Relaxed point defects in Rb3Sb7Ga10 (I41md)

Each is one defect in a periodic cell, named by the atoms that it adds and removes. Nearby atoms may have rearranged, and its site needn't be the most stable one. Unless it was free, the lattice is the bulk crystal's, which may come from another functional.

Sb in place of one Rb atom (Ga40Rb11Sb29, charge +1, atomic moments summing to 0.5 μB), relaxed in r2SCAN+rVV10:
80
Lattice="11.6599 0 0 0 -11.6599 0 0 0 -16.4907" pbc="T T T"
Sb 11.622 -0.029 -16.486
Ga 1.226 -5.822 -16.315
Ga 10.394 -5.834 -16.318
Rb 5.975 -5.846 -15.965
Ga 3.431 -9.496 -15.498
Ga 8.281 -9.535 -15.514
Ga 3.418 -2.109 -15.544
Ga 8.221 -2.116 -15.51
Sb 0.405 -9.206 -15.113
Ga 9.392 0 -14.979
Ga 2.236 -11.617 -14.947
Rb 11.641 -2.948 -14.431
Ga 9.498 -5.87 -14.018
Ga 2.157 -5.826 -14.018
Sb 3.588 -7.998 -13.321
Sb 8.078 -8.048 -13.335
Sb 3.58 -3.601 -13.332
Sb 8.069 -3.641 -13.332
Sb 1.432 -11.649 -12.393
Sb 11.657 -5.871 -12.386
Sb 10.199 -0.002 -12.425
Ga 5.839 -7.084 -12.219
Ga 5.826 -4.572 -12.219
Rb 5.834 -11.643 -11.875
Ga 2.079 -9.231 -11.42
Ga 9.562 -9.247 -11.423
Ga 2.077 -2.418 -11.388
Ga 9.557 -2.404 -11.401
Ga 11.642 -8.069 -10.915
Ga 11.643 -3.634 -10.9
Rb 2.92 -5.824 -10.328
Rb 8.722 -5.83 -10.339
Ga 5.822 -7.994 -9.9
Ga 5.834 -3.649 -9.904
Sb 3.612 -9.41 -9.221
Sb 8.033 -9.421 -9.22
Sb 3.627 -2.227 -9.224
Sb 8.029 -2.224 -9.213
Sb 11.647 -7.278 -8.326
Sb 11.654 -4.378 -8.314
Sb 5.828 -5.818 -8.234
Ga 4.565 -11.651 -8.099
Ga 7.078 -11.643 -8.093
Rb 0.065 -0.058 -8.005
Ga 2.402 -7.906 -7.301
Ga 9.251 -7.917 -7.294
Ga 2.402 -3.73 -7.298
Ga 9.242 -3.722 -7.294
Ga 3.603 -5.823 -6.765
Ga 8.052 -5.817 -6.757
Rb 5.83 -8.752 -6.228
Rb 5.831 -2.888 -6.218
Ga 8 -11.634 -5.781
Ga 3.643 -0.001 -5.789
Sb 2.225 -9.444 -5.102
Sb 9.425 -9.432 -5.076
Sb 2.234 -2.208 -5.104
Sb 9.425 -2.182 -5.11
Sb 4.376 -5.821 -4.187
Sb 7.28 -5.812 -4.179
Sb 5.822 -11.647 -4.124
Ga 0.004 -10.429 -4.011
Ga 11.656 -1.263 -4.006
Rb 11.543 -5.9 -3.896
Ga 3.753 -8.247 -3.214
Ga 7.925 -8.225 -3.157
Ga 3.736 -3.4 -3.169
Ga 7.929 -3.396 -3.165
Ga 5.827 -2.208 -2.651
Ga 5.841 -9.435 -2.631
Rb 2.903 -11.659 -2.08
Rb 8.741 0 -2.088
Ga 11.655 -2.298 -1.759
Ga 11.652 -9.435 -1.632
Sb 2.239 -8.023 -0.971
Sb 9.448 -8.037 -0.962
Sb 2.201 -3.606 -0.982
Sb 9.434 -3.594 -0.964
Sb 5.859 -10.198 -0.058
Sb 5.825 -1.425 -0.072

Sb in place of one Rb atom (Ga40Rb11Sb29, charge -1, atomic moments summing to 1.4 μB), relaxed in r2SCAN+rVV10:
80
Lattice="11.6599 0 0 0 -11.6599 0 0 0 -16.4907" pbc="T T T"
Sb 11.654 -11.608 -16.449
Ga 1.223 -5.852 -16.308
Ga 10.398 -5.855 -16.317
Rb 5.886 -5.862 -15.969
Ga 3.362 -9.537 -15.517
Ga 8.273 -9.545 -15.524
Ga 3.407 -2.09 -15.536
Ga 8.235 -2.095 -15.535
Ga 9.428 -11.651 -15.002
Ga 2.216 -11.639 -14.991
Sb 0.026 -8.653 -14.63
Rb 11.652 -2.927 -14.454
Ga 9.491 -5.855 -14.026
Ga 2.155 -5.832 -14.021
Sb 3.593 -8.011 -13.347
Sb 8.071 -8.037 -13.339
Sb 3.595 -3.608 -13.34
Sb 8.059 -3.614 -13.339
Sb 10.207 -11.657 -12.44
Sb 1.445 -11.646 -12.434
Sb 11.653 -5.851 -12.389
Ga 5.829 -7.087 -12.225
Ga 5.829 -4.574 -12.221
Rb 5.813 -11.644 -11.916
Ga 2.084 -9.233 -11.445
Ga 9.574 -9.241 -11.437
Ga 2.09 -2.401 -11.41
Ga 9.563 -2.396 -11.406
Ga 11.654 -8.063 -10.933
Ga 11.658 -3.613 -10.895
Rb 2.922 -5.822 -10.342
Rb 8.734 -5.828 -10.35
Ga 5.823 -8.002 -9.909
Ga 5.835 -3.652 -9.907
Sb 3.614 -9.42 -9.229
Sb 8.036 -9.43 -9.228
Sb 3.627 -2.229 -9.226
Sb 8.029 -2.227 -9.216
Sb 11.649 -7.283 -8.326
Sb 11.653 -4.372 -8.314
Sb 5.828 -5.823 -8.242
Ga 4.564 -11.657 -8.098
Ga 7.074 -11.65 -8.093
Rb 0.019 -0.01 -7.786
Ga 2.405 -7.923 -7.3
Ga 9.248 -7.927 -7.295
Ga 2.402 -3.725 -7.29
Ga 9.236 -3.72 -7.284
Ga 3.596 -5.827 -6.778
Ga 8.056 -5.823 -6.764
Rb 5.82 -8.752 -6.215
Rb 5.827 -2.893 -6.209
Ga 3.647 -11.656 -5.784
Ga 7.992 -11.642 -5.778
Sb 2.225 -9.446 -5.099
Sb 9.418 -9.445 -5.093
Sb 2.232 -2.203 -5.099
Sb 9.421 -2.187 -5.1
Sb 4.368 -5.823 -4.198
Sb 7.275 -5.815 -4.191
Sb 5.821 -11.648 -4.112
Ga 11.658 -10.408 -3.97
Ga 11.653 -1.258 -3.962
Rb 11.631 -5.774 -3.585
Ga 3.722 -8.224 -3.164
Ga 7.921 -8.23 -3.162
Ga 3.725 -3.404 -3.162
Ga 7.925 -3.403 -3.158
Ga 5.825 -9.421 -2.626
Ga 5.821 -2.216 -2.643
Rb 2.892 -11.654 -2.067
Rb 8.756 -11.647 -2.068
Ga 0.003 -9.475 -1.641
Ga 11.655 -2.15 -1.635
Sb 2.193 -8.056 -0.972
Sb 9.459 -8.061 -0.982
Sb 2.195 -3.6 -0.975
Sb 9.447 -3.586 -0.975
Sb 5.819 -1.437 -0.066
Sb 5.822 -10.187 -0.045

Sb in place of one Rb atom (Ga40Rb11Sb29, charge -3, atomic moments summing to 0.4 μB), relaxed in r2SCAN+rVV10:
80
Lattice="11.6599 0 0 0 -11.6599 0 0 0 -16.4907" pbc="T T T"
Sb 11.656 -11.611 -16.453
Ga 1.217 -5.892 -16.268
Ga 10.418 -5.918 -16.258
Rb 5.865 -5.869 -15.94
Ga 3.392 -2.128 -15.569
Ga 8.245 -2.112 -15.56
Ga 8.284 -9.555 -15.535
Ga 3.24 -9.527 -15.48
Ga 2.22 -0.029 -15
Ga 9.426 -0.007 -15.01
Rb 11.651 -2.926 -14.466
Sb 0.002 -8.552 -14.403
Ga 2.18 -5.826 -14.014
Ga 9.47 -5.846 -14.016
Sb 8.08 -8.027 -13.363
Sb 3.604 -7.998 -13.345
Sb 3.612 -3.593 -13.33
Sb 8.054 -3.594 -13.331
Sb 10.217 -11.654 -12.462
Sb 1.469 -11.643 -12.459
Sb 11.655 -5.87 -12.408
Ga 5.848 -7.113 -12.224
Ga 5.84 -4.6 -12.222
Rb 5.822 -11.632 -11.955
Ga 2.063 -9.228 -11.493
Ga 9.605 -9.239 -11.517
Ga 2.084 -2.385 -11.416
Ga 9.57 -2.376 -11.403
Ga 11.654 -8.078 -10.932
Ga 11.658 -3.611 -10.894
Rb 8.743 -5.837 -10.35
Rb 2.914 -5.828 -10.349
Ga 5.835 -8.014 -9.907
Ga 5.851 -3.657 -9.914
Sb 8.05 -9.445 -9.253
Sb 3.613 -9.427 -9.245
Sb 3.64 -2.228 -9.244
Sb 8.04 -2.226 -9.207
Sb 11.653 -7.275 -8.313
Sb 0.004 -4.357 -8.308
Sb 5.845 -5.826 -8.241
Ga 4.56 -11.653 -8.1
Ga 7.067 -11.644 -8.099
Rb 11.647 -11.619 -7.806
Ga 2.411 -7.934 -7.311
Ga 9.248 -7.944 -7.303
Ga 2.423 -3.726 -7.304
Ga 9.253 -3.711 -7.279
Ga 3.607 -5.835 -6.781
Ga 8.084 -5.823 -6.765
Rb 5.823 -8.747 -6.214
Rb 5.829 -2.889 -6.21
Ga 3.637 -11.654 -5.79
Ga 7.982 -11.635 -5.779
Sb 2.236 -9.441 -5.102
Sb 9.409 -9.446 -5.09
Sb 2.224 -2.197 -5.121
Sb 9.415 -2.174 -5.102
Sb 4.372 -5.811 -4.195
Sb 7.3 -5.805 -4.196
Sb 5.813 -11.634 -4.112
Ga 0 -10.402 -3.973
Ga 11.654 -1.25 -3.966
Rb 11.626 -5.812 -3.528
Ga 3.714 -3.383 -3.18
Ga 3.704 -8.199 -3.138
Ga 7.927 -8.219 -3.146
Ga 7.927 -3.392 -3.149
Ga 5.817 -2.209 -2.652
Ga 5.817 -9.4 -2.615
Rb 2.896 -11.647 -2.061
Rb 8.749 -11.646 -2.059
Ga 11.658 -9.486 -1.652
Ga 11.649 -2.142 -1.631
Sb 2.16 -8.064 -0.963
Sb 9.474 -8.072 -0.981
Sb 2.184 -3.632 -1.013
Sb 9.456 -3.619 -0.983
Sb 5.814 -1.439 -0.071
Sb 5.789 -10.178 -0.027

Sb in place of one Ga atom (Ga39Rb12Sb29, charge -2), relaxed in r2SCAN+rVV10:
80
Lattice="11.6599 0 0 0 -11.6599 0 0 0 -16.4907" pbc="T T T"
Sb 5.757 -1.397 -16.474
Ga 1.209 -5.896 -16.435
Ga 10.374 -5.833 -16.355
Rb 5.883 -5.259 -16.212
Ga 8.177 -9.537 -15.6
Ga 3.428 -2.332 -15.593
Ga 8.165 -2.122 -15.548
Ga 9.372 -0.006 -15.053
Ga 2.203 -0.252 -15.009
Sb 4.502 -10.558 -14.751
Rb 0.072 -8.759 -14.505
Rb 11.624 -2.977 -14.495
Ga 2.158 -5.899 -14.115
Ga 9.472 -5.872 -14.031
Sb 3.609 -8.113 -13.359
Sb 8.081 -8.076 -13.342
Sb 3.578 -3.728 -13.326
Sb 8.075 -3.646 -13.325
Sb 10.21 -0.021 -12.46
Sb 0.011 -5.871 -12.378
Sb 1.464 -0.026 -12.42
Ga 5.82 -7.137 -12.236
Ga 5.846 -4.631 -12.211
Rb 6.054 -0.364 -11.776
Ga 2.127 -9.253 -11.407
Ga 9.566 -9.264 -11.419
Ga 2.107 -2.456 -11.414
Ga 9.578 -2.429 -11.404
Ga 0.005 -8.098 -10.89
Ga 0.012 -3.64 -10.894
Rb 2.946 -5.865 -10.346
Rb 8.734 -5.866 -10.34
Ga 5.84 -8.031 -9.917
Ga 5.851 -3.687 -9.899
Sb 3.641 -9.446 -9.219
Sb 8.047 -9.45 -9.214
Sb 8.059 -2.258 -9.188
Sb 3.641 -2.244 -9.229
Sb 11.655 -7.289 -8.321
Sb 0.007 -4.381 -8.308
Sb 5.844 -5.847 -8.238
Ga 4.584 -0.014 -8.082
Ga 7.091 -0.008 -8.071
Rb 11.634 -11.637 -7.75
Ga 2.421 -7.936 -7.315
Ga 9.252 -7.948 -7.281
Ga 2.418 -3.731 -7.291
Ga 9.258 -3.739 -7.254
Ga 3.608 -5.835 -6.78
Ga 8.067 -5.837 -6.757
Rb 5.816 -8.756 -6.2
Rb 5.828 -2.903 -6.189
Ga 3.656 -0.011 -5.771
Ga 7.977 -11.651 -5.744
Sb 2.188 -9.483 -5.16
Sb 9.412 -9.461 -5.087
Sb 2.224 -2.2 -5.108
Sb 9.409 -2.191 -5.078
Sb 4.375 -5.809 -4.21
Sb 7.283 -5.793 -4.188
Sb 5.804 -0.004 -4.082
Ga 11.649 -10.431 -3.98
Ga 11.647 -1.255 -3.973
Rb 0.072 -6.071 -3.583
Ga 3.621 -8.196 -3.23
Ga 7.905 -8.224 -3.178
Ga 3.712 -3.4 -3.182
Ga 7.884 -3.38 -3.145
Ga 5.751 -9.35 -2.719
Ga 5.781 -2.218 -2.544
Rb 2.987 -11.566 -1.955
Rb 8.643 -11.599 -2.003
Ga 0.05 -9.418 -1.715
Ga 11.637 -2.153 -1.667
Sb 2.127 -3.662 -1.057
Sb 2.237 -8.105 -0.968
Sb 9.494 -8.057 -1.025
Sb 9.445 -3.587 -0.987
Sb 5.821 -8.908 -0.12
Sb 11.652 -11.618 -0.027

Sb in place of one Ga atom (Ga39Rb12Sb29, charge -6), loosely relaxed in r2SCAN+rVV10:
80
Lattice="11.6599 0 0 0 -11.6599 0 0 0 -16.4907" pbc="T T T"
Sb 11.605 -0.022 -16.432
Ga 1.202 -5.87 -16.334
Ga 10.382 -5.871 -16.336
Rb 5.761 -5.273 -16.034
Ga 3.498 -9.568 -15.612
Ga 8.094 -9.586 -15.604
Ga 3.452 -2.234 -15.595
Ga 8.156 -2.208 -15.56
Ga 2.365 -0.063 -15.128
Ga 9.245 -0.052 -15.018
Rb 0.042 -8.855 -14.416
Rb 0.025 -2.843 -14.254
Ga 2.072 -5.903 -14.016
Ga 9.552 -5.915 -14.005
Sb 3.556 -8.016 -13.371
Sb 8.028 -8.041 -13.389
Sb 3.518 -3.737 -13.328
Sb 8.048 -3.738 -13.348
Sb 2.928 -11.595 -12.575
Sb 10.211 -11.618 -12.543
Rb 6.484 -11.394 -12.27
Ga 5.797 -7.11 -12.254
Sb 11.645 -5.831 -12.33
Ga 5.787 -4.61 -12.178
Ga 2.071 -9.365 -11.47
Ga 9.472 -9.3 -11.486
Ga 2.275 -2.192 -11.463
Ga 9.25 -2.185 -11.498
Ga 11.605 -8.188 -11.043
Rb 2.759 -5.873 -10.288
Rb 8.852 -5.837 -10.297
Sb 11.586 -2.241 -10.299
Ga 5.794 -8.031 -9.943
Ga 5.792 -3.679 -9.872
Sb 3.604 -9.402 -9.217
Sb 7.978 -9.414 -9.231
Sb 3.644 -2.254 -9.168
Sb 7.931 -2.233 -9.175
Sb 11.649 -8.428 -8.424
Sb 11.646 -4.383 -8.417
Sb 5.803 -5.855 -8.241
Ga 4.547 -11.637 -8.097
Ga 7.044 -11.638 -8.074
Rb 0.027 -0.222 -7.4
Ga 2.312 -7.914 -7.312
Ga 9.32 -7.911 -7.333
Ga 2.299 -3.7 -7.272
Ga 9.323 -3.701 -7.29
Ga 3.519 -5.813 -6.787
Ga 8.094 -5.806 -6.795
Rb 5.811 -8.766 -6.229
Rb 5.804 -2.92 -6.188
Ga 3.655 0 -5.76
Ga 7.964 -11.649 -5.747
Sb 2.199 -9.454 -5.105
Sb 9.414 -9.449 -5.105
Sb 9.396 -2.198 -5.057
Sb 2.234 -2.208 -5.042
Sb 4.352 -5.833 -4.221
Sb 7.289 -5.818 -4.214
Sb 5.804 -0.035 -4.062
Ga 11.643 -10.425 -3.959
Ga 11.641 -1.264 -3.914
Rb 11.657 -5.992 -3.627
Ga 3.686 -8.24 -3.21
Ga 7.943 -8.24 -3.204
Ga 3.717 -3.437 -3.144
Ga 7.91 -3.43 -3.134
Ga 5.812 -9.354 -2.719
Ga 5.806 -2.287 -2.51
Rb 2.957 -11.625 -2.003
Rb 8.637 -11.635 -1.993
Ga 11.646 -9.532 -1.649
Ga 11.631 -2.17 -1.617
Sb 2.137 -8.08 -1.005
Sb 9.476 -8.101 -0.996
Sb 2.133 -3.665 -1.007
Sb 9.471 -3.641 -0.978
Sb 5.8 -8.885 -0.163
Sb 5.805 -1.413 -0.006

Sb in place of one Ga atom (Ga39Rb12Sb29, charge -1, atomic moments summing to 0.5 μB), relaxed in r2SCAN+rVV10:
80
Lattice="11.6599 0 0 0 -11.6599 0 0 0 -16.4907" pbc="T T T"
Sb 5.756 -1.39 -16.483
Ga 1.223 -5.873 -16.399
Ga 10.349 -5.847 -16.334
Rb 5.883 -5.238 -16.213
Ga 8.173 -9.535 -15.592
Ga 3.437 -2.327 -15.591
Ga 8.158 -2.126 -15.546
Ga 2.195 -0.262 -15
Ga 9.358 -0.008 -15.049
Sb 4.456 -10.514 -14.772
Rb 0.072 -8.772 -14.488
Rb 11.622 -2.984 -14.476
Ga 2.171 -5.907 -14.062
Ga 9.479 -5.878 -13.989
Sb 3.611 -8.111 -13.327
Sb 8.08 -8.081 -13.338
Sb 3.587 -3.726 -13.331
Sb 8.074 -3.653 -13.324
Sb 10.203 -0.024 -12.459
Sb 0.014 -5.879 -12.368
Sb 1.459 -0.033 -12.414
Ga 5.827 -7.136 -12.222
Ga 5.847 -4.632 -12.205
Rb 6.06 -0.31 -11.766
Ga 2.123 -9.265 -11.392
Ga 9.568 -9.267 -11.414
Ga 2.112 -2.461 -11.414
Ga 9.578 -2.435 -11.406
Ga 0.005 -8.105 -10.883
Ga 0.014 -3.64 -10.895
Rb 2.948 -5.863 -10.331
Rb 8.736 -5.864 -10.328
Ga 5.845 -8.03 -9.905
Ga 5.851 -3.685 -9.897
Sb 3.644 -9.447 -9.215
Sb 8.051 -9.447 -9.21
Sb 8.061 -2.26 -9.192
Sb 3.643 -2.243 -9.23
Sb 11.657 -7.29 -8.318
Sb 0.008 -4.384 -8.311
Sb 5.845 -5.845 -8.236
Ga 4.591 -0.015 -8.088
Ga 7.098 -0.008 -8.074
Rb 11.638 -11.646 -7.804
Ga 2.42 -7.934 -7.313
Ga 9.255 -7.944 -7.278
Ga 2.414 -3.729 -7.295
Ga 9.259 -3.738 -7.257
Ga 3.609 -5.832 -6.783
Ga 8.069 -5.835 -6.754
Rb 5.828 -8.759 -6.211
Rb 5.833 -2.896 -6.197
Ga 3.664 -0.009 -5.78
Ga 7.981 -11.655 -5.748
Sb 2.203 -9.479 -5.156
Sb 9.424 -9.472 -5.091
Sb 2.22 -2.19 -5.115
Sb 9.412 -2.193 -5.078
Sb 4.378 -5.798 -4.217
Sb 7.287 -5.799 -4.186
Sb 5.808 -0.009 -4.085
Ga -0.001 -10.438 -3.989
Ga 11.646 -1.279 -3.955
Rb 0.028 -6.011 -3.685
Ga 3.672 -8.206 -3.266
Ga 7.918 -8.225 -3.186
Ga 3.717 -3.389 -3.189
Ga 7.889 -3.387 -3.148
Ga 5.778 -9.369 -2.714
Ga 5.79 -2.22 -2.546
Rb 2.981 -11.58 -1.967
Rb 8.639 -11.611 -2.006
Ga 0.001 -9.477 -1.693
Ga 11.643 -2.175 -1.652
Sb 2.146 -8.022 -1.095
Sb 2.148 -3.66 -1.051
Sb 9.485 -8.068 -1.016
Sb 9.447 -3.604 -0.984
Sb 5.825 -8.874 -0.127
Sb 11.643 -11.649 -0.012

Sb in place of one Ga atom (Ga39Rb12Sb29, charge -5, atomic moments summing to 0.5 μB), relaxed in r2SCAN+rVV10:
80
Lattice="11.6599 0 0 0 -11.6599 0 0 0 -16.4907" pbc="T T T"
Sb 0 -0.023 -16.47
Ga 1.225 -5.869 -16.348
Ga 10.394 -5.877 -16.348
Rb 5.803 -5.257 -16.236
Ga 3.522 -9.574 -15.592
Ga 8.135 -9.595 -15.597
Ga 3.489 -2.208 -15.568
Ga 8.179 -2.213 -15.57
Ga 2.36 -0.051 -15.088
Ga 9.311 -0.066 -15.079
Rb 0.004 -8.817 -14.46
Rb 0.002 -2.909 -14.345
Ga 2.085 -5.918 -14.015
Ga 9.561 -5.941 -14.017
Sb 8.058 -8.074 -13.373
Sb 3.613 -8.034 -13.378
Sb 8.083 -3.751 -13.368
Sb 3.568 -3.735 -13.35
Sb 1.697 -11.617 -12.545
Sb 10.062 -11.644 -12.545
Sb 11.655 -5.829 -12.337
Ga 5.837 -7.106 -12.243
Ga 5.833 -4.609 -12.199
Rb 5.849 -11.315 -12.077
Ga 2.166 -9.257 -11.453
Ga 9.521 -9.279 -11.463
Ga 2.334 -2.269 -11.469
Ga 9.319 -2.275 -11.487
Ga 0.001 -8.153 -11.031
Rb 2.78 -5.835 -10.281
Rb 8.885 -5.835 -10.283
Sb 11.653 -2.408 -10.253
Ga 5.835 -8.013 -9.929
Ga 5.835 -3.674 -9.892
Sb 3.657 -9.407 -9.213
Sb 8.013 -9.412 -9.226
Sb 3.69 -2.228 -9.18
Sb 7.976 -2.23 -9.172
Sb 0.006 -8.449 -8.424
Sb 11.656 -4.482 -8.329
Sb 5.839 -5.841 -8.241
Ga 4.588 -11.63 -8.075
Ga 7.081 -11.634 -8.077
Rb 11.602 -0.255 -7.422
Ga 2.321 -7.903 -7.317
Ga 9.344 -7.909 -7.322
Ga 2.327 -3.692 -7.278
Ga 9.334 -3.691 -7.261
Ga 3.554 -5.808 -6.8
Ga 8.126 -5.802 -6.784
Rb 5.837 -8.75 -6.215
Rb 5.832 -2.91 -6.179
Ga 3.674 -11.648 -5.755
Ga 7.979 -11.64 -5.744
Sb 2.222 -9.443 -5.111
Sb 9.427 -9.445 -5.101
Sb 2.261 -2.193 -5.055
Sb 9.397 -2.188 -5.041
Sb 4.364 -5.826 -4.221
Sb 7.303 -5.817 -4.214
Sb 5.826 -0.019 -4.063
Ga 0.003 -10.422 -3.974
Ga -0.001 -1.262 -3.929
Rb 11.643 -5.933 -3.61
Ga 3.703 -8.233 -3.208
Ga 7.956 -8.236 -3.202
Ga 3.735 -3.426 -3.147
Ga 7.91 -3.429 -3.134
Ga 5.828 -9.345 -2.702
Ga 5.819 -2.263 -2.508
Rb 2.992 -11.624 -2.011
Rb 8.665 -11.632 -2.011
Ga 0.008 -9.519 -1.671
Ga 11.654 -2.186 -1.641
Sb 2.168 -8.085 -0.994
Sb 9.496 -8.099 -1.007
Sb 2.164 -3.65 -0.998
Sb 9.488 -3.652 -0.996
Sb 5.831 -8.904 -0.141
Sb 5.833 -1.381 0

Sb in place of one Ga atom (Ga79Rb24Sb57, charge +2), relaxed in r2SCAN+rVV10:
160
Lattice="11.6599 -11.6599 0 -11.6599 -11.6599 0 0 0 -16.4907" pbc="T T T"
Sb 0 -11.649 -16.478
Sb 0.003 -0.006 -16.465
Ga -1.242 -17.478 -16.331
Ga 1.252 -17.474 -16.334
Ga -1.244 -5.828 -16.332
Ga 1.253 -5.828 -16.335
Rb -5.77 -5.799 -15.992
Rb 5.769 -5.801 -15.991
Ga -8.241 -13.766 -15.527
Ga -3.411 -13.751 -15.521
Ga 3.409 -13.752 -15.526
Ga 8.239 -13.764 -15.525
Ga -8.241 -9.56 -15.527
Ga -3.413 -9.556 -15.518
Ga 3.409 -9.554 -15.525
Ga 8.24 -9.558 -15.526
Ga -9.417 -11.662 -15.002
Ga -2.225 -11.653 -15.005
Ga 2.225 -11.653 -15.006
Ga 9.417 -11.661 -15.006
Rb 0 -8.726 -14.451
Rb 0 -20.377 -14.419
Rb -0.001 -14.575 -14.447
Rb -0.001 -2.936 -14.437
Ga -2.177 -17.483 -14.028
Ga 2.179 -17.479 -14.029
Ga -2.175 -5.826 -14.026
Ga 2.176 -5.825 -14.026
Sb 3.601 -19.683 -13.353
Sb -3.598 -19.686 -13.349
Sb -3.594 -15.281 -13.342
Sb 3.599 -15.28 -13.345
Sb -3.593 -8.027 -13.339
Sb 3.596 -8.027 -13.344
Sb -3.595 -3.622 -13.338
Sb 3.599 -3.625 -13.341
Sb 0.001 -17.477 -12.369
Sb -10.21 -11.655 -12.431
Sb -1.452 -11.654 -12.431
Sb 1.449 -11.653 -12.429
Sb 10.208 -11.658 -12.436
Sb 0 -5.825 -12.365
Ga -5.826 -16.236 -12.221
Ga 5.829 -16.233 -12.221
Ga -5.828 -7.076 -12.222
Ga 5.827 -7.079 -12.222
Rb -5.768 -11.668 -11.98
Rb 5.749 -11.671 -11.981
Ga -2.095 -20.896 -11.423
Ga 2.097 -20.895 -11.423
Ga -2.096 -14.069 -11.409
Ga 2.098 -14.068 -11.409
Ga -2.093 -9.238 -11.411
Ga 2.094 -9.24 -11.412
Ga -2.096 -2.415 -11.408
Ga 2.097 -2.414 -11.412
Ga 0.001 -19.705 -10.9
Ga 0.002 -15.253 -10.888
Ga 0.002 -8.049 -10.888
Ga 0.002 -3.604 -10.885
Rb -2.94 -17.474 -10.356
Rb 2.937 -17.475 -10.35
Rb -2.932 -5.829 -10.341
Rb 2.93 -5.83 -10.339
Ga -5.829 -15.311 -9.914
Ga 5.827 -15.312 -9.911
Ga -5.831 -8 -9.915
Ga 5.824 -7.999 -9.913
Sb -8.028 -13.888 -9.231
Sb -3.626 -13.896 -9.223
Sb 3.624 -13.894 -9.222
Sb 8.026 -13.892 -9.228
Sb -8.029 -9.432 -9.242
Sb -3.625 -9.416 -9.228
Sb 3.621 -9.42 -9.228
Sb 8.026 -9.426 -9.244
Sb -0.002 -18.933 -8.327
Sb -0.002 -16.029 -8.311
Sb -0.001 -7.279 -8.312
Sb -0.004 -4.376 -8.311
Rb 0.018 -0.174 -8.283
Sb -5.834 -17.484 -8.248
Sb 5.832 -17.485 -8.245
Ga -7.052 -11.659 -8.127
Ga -4.554 -11.655 -8.104
Ga 4.561 -11.657 -8.106
Ga 7.059 -11.657 -8.126
Rb 0.004 -11.637 -7.845
Ga -2.429 -19.553 -7.361
Ga 2.422 -19.558 -7.353
Ga -2.412 -15.382 -7.288
Ga 2.407 -15.385 -7.281
Ga -2.41 -7.927 -7.293
Ga 2.41 -7.922 -7.289
Ga -2.425 -3.742 -7.314
Ga 2.412 -3.734 -7.311
Ga -3.617 -17.474 -6.768
Ga 3.612 -17.476 -6.766
Ga -3.606 -5.834 -6.768
Ga 3.6 -5.825 -6.773
Rb -5.812 -14.56 -6.217
Rb 5.811 -14.558 -6.216
Rb -5.767 -8.754 -6.229
Rb 5.764 -8.753 -6.231
Ga -7.958 -11.674 -5.806
Ga -3.644 -11.655 -5.788
Ga 3.645 -11.657 -5.79
Ga 7.962 -11.671 -5.807
Sb -9.389 -13.857 -5.121
Sb -2.229 -13.86 -5.1
Sb 2.232 -13.861 -5.093
Sb 9.396 -13.855 -5.132
Sb -2.221 -9.453 -5.104
Sb 2.227 -9.452 -5.101
Sb -9.283 -9.406 -5.128
Sb 9.286 -9.401 -5.138
Sb -4.389 -17.475 -4.188
Sb 4.388 -17.475 -4.19
Sb -4.371 -5.819 -4.188
Sb 4.369 -5.82 -4.196
Sb -5.813 -11.658 -4.119
Sb 5.813 -11.655 -4.121
Sb -0.002 -22.084 -4.017
Ga -0.001 -12.91 -3.965
Ga 0.002 -10.409 -3.967
Ga 0.001 -1.513 -3.952
Rb -0.01 -17.093 -3.701
Rb -0.007 -6.121 -3.692
Ga -7.916 -15.064 -3.158
Ga -3.722 -15.071 -3.156
Ga 3.729 -15.066 -3.155
Ga 7.923 -15.064 -3.162
Ga -3.706 -8.228 -3.165
Ga 3.711 -8.232 -3.166
Ga -7.869 -8.209 -3.118
Ga 7.873 -8.205 -3.121
Ga -5.814 -13.881 -2.634
Ga 5.824 -13.879 -2.637
Ga -5.787 -9.435 -2.64
Ga 5.794 -9.433 -2.64
Rb -2.892 -11.654 -2.082
Rb 2.891 -11.652 -2.085
Rb -8.7 -11.677 -2.046
Rb 8.704 -11.674 -2.046
Ga -0.002 -9.484 -1.655
Ga -0.004 -13.82 -1.647
Ga -0.002 -2.19 -1.576
Ga 0.002 -21.094 -1.494
Sb -2.22 -19.696 -0.977
Sb 2.225 -19.702 -0.973
Sb -2.204 -15.251 -0.967
Sb 2.202 -15.244 -0.969
Sb -2.201 -8.058 -0.966
Sb 2.2 -8.062 -0.97
Sb -2.209 -3.601 -0.973
Sb 2.208 -3.596 -0.972
Sb -5.826 -13.109 -0.054
Sb 5.824 -13.108 -0.056
Sb -5.825 -10.196 -0.058
Sb 5.823 -10.195 -0.059
